Relaxed point defects in SbP2AsIn4 (I-4)

Each is one defect in a periodic cell, named by the atoms that it adds and removes. Nearby atoms may have rearranged, and its site needn't be the most stable one. Unless it was free, the lattice is the bulk crystal's, which may come from another functional.

One interstitial In atom (As6In25P12Sb6, charge -2, atomic moments summing to 0.5 μB), loosely relaxed in r2SCAN+rVV10:
49
Lattice="3.0476 -9.1429 -6.0716 3.0476 9.1429 -6.0716 9.1429 -3.0476 6.0716" pbc="T T T"
As 6.249 -3.22 -9.271
In 7.595 -1.484 -7.784
In 4.677 1.44 -7.759
In 4.716 -4.786 -7.694
P 6.105 -0.074 -6.253
Sb 9.16 -3.204 -6.209
P 6.113 -6.165 -6.084
Sb 3.13 3.081 -6.129
Sb 14.288 -2.555 -4.964
In 10.819 -1.543 -4.708
In 4.665 -7.669 -4.611
In 4.699 -1.436 -4.593
In 7.485 1.355 -4.647
In 4.977 4.519 -4.576
In 7.465 -4.647 -4.52
In 12.644 -5.239 -3.402
As 9.149 -0.123 -3.249
P 6.117 -9.175 -3.118
P 6.156 -2.959 -3.108
P 6.192 2.879 -3.072
As 9.068 -6.1 -3.048
As 3.19 -6 -3.042
As 3.048 -0.068 -3.014
As 9.204 6.051 -2.958
P 11.835 -2.864 -2.791
In 10.715 1.5 -1.916
In 7.599 -7.721 -1.606
In 4.588 -4.312 -1.622
In 7.687 -1.563 -1.583
In 4.532 1.596 -1.588
In 7.799 4.274 -1.619
In 10.735 -10.68 -1.441
In 10.28 -4.387 -1.413
In 1.494 -1.642 -1.447
P 9.37 2.862 -0.231
P 9.111 -9.128 -0.145
Sb 12.198 -6.084 -0.143
Sb 6.069 -6.061 -0.022
P 3.21 -2.995 0.002
P 8.985 -2.953 0.143
Sb 6.225 0.131 0.076
In 11.668 3.939 0.391
In 10.623 -7.794 1.426
In 10.65 -1.594 1.539
In 7.744 -4.585 1.645
In 4.607 -1.573 1.584
In 7.992 1.676 1.711
P 9.323 -6.174 2.871
P 9.219 -0.148 3.085

One interstitial As atom (As7In24P12Sb6, charge -2, atomic moments summing to 0.5 μB), loosely relaxed in r2SCAN+rVV10:
49
Lattice="3.0476 -9.1429 -6.0716 3.0476 9.1429 -6.0716 9.1429 -3.0476 6.0716" pbc="T T T"
Sb 6.075 -0.039 -12.086
As 6.088 2.996 -9.127
As 7.08 -3.711 -8.505
In 7.187 -1.136 -8.197
In 4.14 -4.847 -7.56
In 4.569 1.506 -7.497
Sb 9.061 -2.806 -6.263
P 6.024 -5.968 -6.185
P 6.08 -0.023 -6.118
P 12.158 -0.02 -6.073
Sb 9.123 3.007 -6.121
Sb 3.03 3.208 -5.942
In 7.554 -4.519 -4.673
In 4.771 -7.487 -4.605
In 5.116 4.567 -4.609
In 10.785 -1.534 -4.522
In 4.708 -1.419 -4.508
In 7.614 1.253 -4.532
In 13.625 -4.482 -4.165
As 1.964 5.259 -3.718
P 6.174 -9.056 -3.147
As 9.126 -6.036 -3.107
P 6.132 -3.035 -3.111
As 2.967 -0.008 -3.061
P 6.22 2.812 -3.123
As 8.968 5.94 -3.072
As 9.252 -0.053 -2.982
P 12.104 3.016 -3.02
P 12.12 -2.923 -2.889
In 4.56 -4.461 -1.699
In 4.399 1.736 -1.676
In 7.724 -7.724 -1.611
In 10.511 -4.4 -1.557
In 1.516 -1.675 -1.585
In 7.631 -1.605 -1.581
In 10.376 -10.78 -1.528
In 10.491 1.756 -1.452
In 7.487 4.35 -1.517
P 3.174 -2.999 -0.156
Sb 6.064 0.122 -0.071
P 9.054 -3.014 0.013
Sb 12.039 -6.036 0.115
P 9.095 3.24 0.072
In 4.497 -1.542 1.504
In 10.461 -7.738 1.632
In 7.694 -4.527 1.558
In 10.459 -1.547 1.585
In 7.788 1.631 1.563
P 8.803 -0.235 3.058

In in place of one P atom (As6In25P11Sb6, charge +4), relaxed in r2SCAN+rVV10:
48
Lattice="3.0476 -9.1429 -6.0716 3.0476 9.1429 -6.0716 9.1429 -3.0476 6.0716" pbc="T T T"
As 6.039 -3.059 -9.168
In 7.921 -1.602 -7.995
In 4.472 1.716 -7.948
In 4.663 -4.786 -7.651
In 5.145 -1.013 -7.005
P 6.109 -6.098 -6.072
Sb 9.087 2.956 -6.107
Sb 9.075 -3.037 -5.982
Sb 3.044 2.991 -5.988
In 4.707 -7.59 -4.595
In 13.554 -4.613 -4.602
In 10.807 -1.385 -4.589
In 4.772 4.607 -4.555
In 7.435 -4.692 -4.457
In 4.427 -1.696 -4.054
In 7.717 1.655 -4.127
P 6.202 -9.075 -3.159
As 3.142 -6.015 -3.149
P 12.154 -3.066 -3.083
As 9.161 -6.081 -3.042
P 12.171 3.04 -3.039
As 9.125 6.094 -3.039
P 6.134 -3.109 -2.932
As 9.22 -0.083 -2.939
As 2.971 0.079 -2.941
P 6.056 3.116 -2.941
In 10.612 -10.524 -1.638
In 7.726 -7.741 -1.585
In 10.525 -4.392 -1.572
In 4.465 -4.445 -1.484
In 1.524 -1.673 -1.544
In 7.689 -1.67 -1.491
In 4.536 1.657 -1.503
In 10.647 1.661 -1.517
In 7.694 4.51 -1.514
P 9.184 -9.129 -0.06
Sb 12.205 -6.087 -0.049
P 9.085 -3.114 0.044
P 3.025 -3.012 -0.002
Sb 6.143 0.024 0.004
P 9.126 3.041 -0.022
In 4.512 -1.607 1.503
In 10.459 -7.692 1.59
In 7.666 -4.569 1.584
In 10.441 -1.642 1.575
In 7.769 1.619 1.574
P 9.147 0.021 3.006
Sb 9.108 -3.023 6.03

P in place of one In atom (As6In23P13Sb6, charge +1, atomic moments summing to 0.5 μB), loosely relaxed in r2SCAN+rVV10:
48
Lattice="3.0476 -9.1429 -6.0716 3.0476 9.1429 -6.0716 9.1429 -3.0476 6.0716" pbc="T T T"
As 6.101 -3.12 -9.049
In 7.54 -1.353 -7.701
In 4.653 1.398 -7.69
In 4.588 -4.778 -7.573
Sb 9.076 -3.058 -6.108
P 6.101 0.015 -6.107
P 12.115 0.022 -6.12
Sb 3.085 3.061 -6.103
Sb 9.118 3.053 -6.068
P 6.124 6.059 -6.077
Sb 3.196 -9.026 -5.934
P 5.969 -6.291 -5.912
P 4.756 -7.557 -4.465
In 7.436 -4.67 -4.48
In 4.725 -1.464 -4.542
In 10.761 -1.47 -4.535
In 7.461 1.456 -4.486
In 4.722 4.625 -4.49
In 13.634 -4.636 -4.417
P 6.024 -9.082 -3.244
As 3.059 -6.133 -3.202
As 9.156 -6.082 -3.056
P 12.181 -3.032 -3.059
As 3.063 -0.007 -3.071
P 6.088 -3.038 -3.043
As 9.153 0.012 -3.045
P 6.075 3.038 -2.992
As 9.184 6.094 -2.971
In 7.619 -7.712 -1.643
In 4.499 -4.475 -1.626
In 10.612 -4.429 -1.579
In 7.705 -1.658 -1.587
In 10.606 1.671 -1.565
In 10.634 -10.476 -1.524
In 1.657 -1.628 -1.536
In 4.488 1.594 -1.537
In 7.684 4.434 -1.542
Sb 12.172 -6.1 0.004
P 9.15 -3.05 -0.018
Sb 6.153 0.007 0.006
P 9.204 3.098 0.016
In 4.51 -1.626 1.538
In 10.561 -1.592 1.525
In 10.431 -7.636 1.551
In 7.75 -4.482 1.561
In 7.798 1.626 1.569
P 9.164 -0.02 3.013
P 9.13 -6.022 3.084

Sb in place of one In atom (As16In63P32Sb17, charge +2), relaxed in r2SCAN+rVV10:
128
Lattice="0 -12.1906 -12.1431 -12.1906 0 -12.1431 12.1906 0 -12.1431" pbc="T T T"
As -0.02 -9.149 -33.367
In -1.504 -10.873 -31.89
Sb 3.041 -9.147 -30.33
In -4.702 -10.737 -28.798
In 1.382 -10.737 -28.764
In -1.382 -7.556 -28.787
As -3.046 -12.184 -27.325
P -0.002 -9.14 -27.319
In -7.67 -10.589 -25.885
In -1.589 -10.531 -25.851
In 4.498 -10.525 -25.86
In -4.496 -7.759 -25.86
In 1.595 -7.755 -25.855
In -1.59 -4.444 -25.864
Sb -6.067 -12.183 -24.292
P -9.153 -9.155 -24.262
P -3.043 -9.137 -24.289
P 3.046 -9.143 -24.291
P 9.118 -9.141 -24.289
Sb -0.004 -6.097 -24.299
P 3.054 -3.062 -24.291
Sb -10.58 -10.616 -22.738
In -4.411 -10.597 -22.72
In 1.658 -10.602 -22.726
In 7.721 -10.603 -22.727
In -7.724 -7.66 -22.668
In -1.654 -7.681 -22.721
In 4.432 -7.686 -22.729
In -4.445 -4.514 -22.732
In 1.662 -4.53 -22.733
In -1.694 -1.625 -22.673
P -9.169 -12.176 -21.268
P -3.04 -12.189 -21.255
As -6.068 -9.137 -21.254
As 0.002 -9.141 -21.263
As 6.084 -9.142 -21.257
P -3.048 -6.092 -21.263
P 3.048 -6.099 -21.258
As 0.002 -3.067 -21.269
P 9.144 -6.096 -21.246
As 6.089 -3.037 -21.242
In -1.45 -10.794 -19.796
In 4.634 -10.808 -19.792
In -7.532 -10.736 -19.767
In -4.623 -7.465 -19.774
In 1.451 -7.484 -19.796
In 7.533 -7.485 -19.795
In -10.669 -7.448 -19.75
In -7.535 -4.689 -19.779
In -1.47 -4.712 -19.784
In 4.634 -4.717 -19.792
In -4.652 -1.405 -19.786
In 1.395 -1.418 -19.767
P -6.103 -12.189 -18.228
P 6.101 -12.186 -18.227
Sb -3.046 -9.145 -18.225
Sb 3.049 -9.139 -18.232
Sb 9.148 -9.124 -18.231
P -6.094 -6.091 -18.216
P 0.004 -6.089 -18.228
P 6.091 -6.095 -18.217
Sb -3.05 -3.048 -18.223
Sb 3.056 -3.04 -18.233
P -0.004 -0.006 -18.193
In -4.71 -10.718 -16.657
In 1.385 -10.725 -16.684
In 4.701 -7.563 -16.658
In -1.401 -7.536 -16.672
In -10.793 -4.631 -16.654
In -4.702 -4.633 -16.653
In 1.383 -4.633 -16.655
In 7.48 -4.635 -16.653
In -7.465 -1.472 -16.673
In 4.698 -1.449 -16.65
In -7.477 -7.539 -16.642
In -1.404 -1.477 -16.634
P -6.099 -9.142 -15.184
P -0.005 -9.139 -15.212
P 6.089 -9.142 -15.178
As -9.147 -6.094 -15.183
As -3.047 -6.093 -15.186
As 3.051 -6.104 -15.182
As 9.139 -6.096 -15.19
P 0.003 -3.051 -15.178
P -6.09 -3.046 -15.185
P 6.088 -3.047 -15.191
As 3.046 -0.004 -15.177
In -1.636 -10.461 -13.763
In -10.527 -1.69 -13.76
In -4.519 -7.738 -13.728
In 1.54 -7.736 -13.738
In -7.672 -4.445 -13.728
In -1.6 -4.432 -13.723
In 4.497 -4.427 -13.717
In -4.491 -1.667 -13.727
In 1.587 -1.658 -13.709
In 7.673 -1.658 -13.72
Sb 6.08 -6.108 -12.168
P 9.145 -3.043 -12.159
Sb 6.086 -0.002 -12.16
Sb -6.098 -6.094 -12.143
Sb 0.006 -6.076 -12.143
P -3.044 -3.046 -12.145
P 3.047 -3.046 -12.146
Sb 0 0.001 -12.148
In -1.69 -7.649 -10.633
In -4.44 -4.503 -10.589
In 1.658 -4.483 -10.572
In -7.719 -1.603 -10.631
In -1.656 -1.583 -10.584
In 4.433 -1.583 -10.582
P 3.053 -6.073 -9.11
As -0.003 -3.039 -9.112
As 6.094 -3.049 -9.128
P 3.047 0.001 -9.117
P 9.119 -0.002 -9.121
In 1.462 -1.384 -7.65
In -1.453 -4.693 -7.647
In -4.629 -1.376 -7.644
P -0.007 -6.095 -6.081
Sb -3.052 -3.047 -6.076
Sb 3.046 -3.044 -6.082
P -0.001 0.001 -6.087
In -1.383 -1.456 -4.524
As 3.048 0 -3.081
P -0.002 -3.034 -3.036
As -3.039 -0.008 -3.042
Sb -0.039 -0.029 -0.067
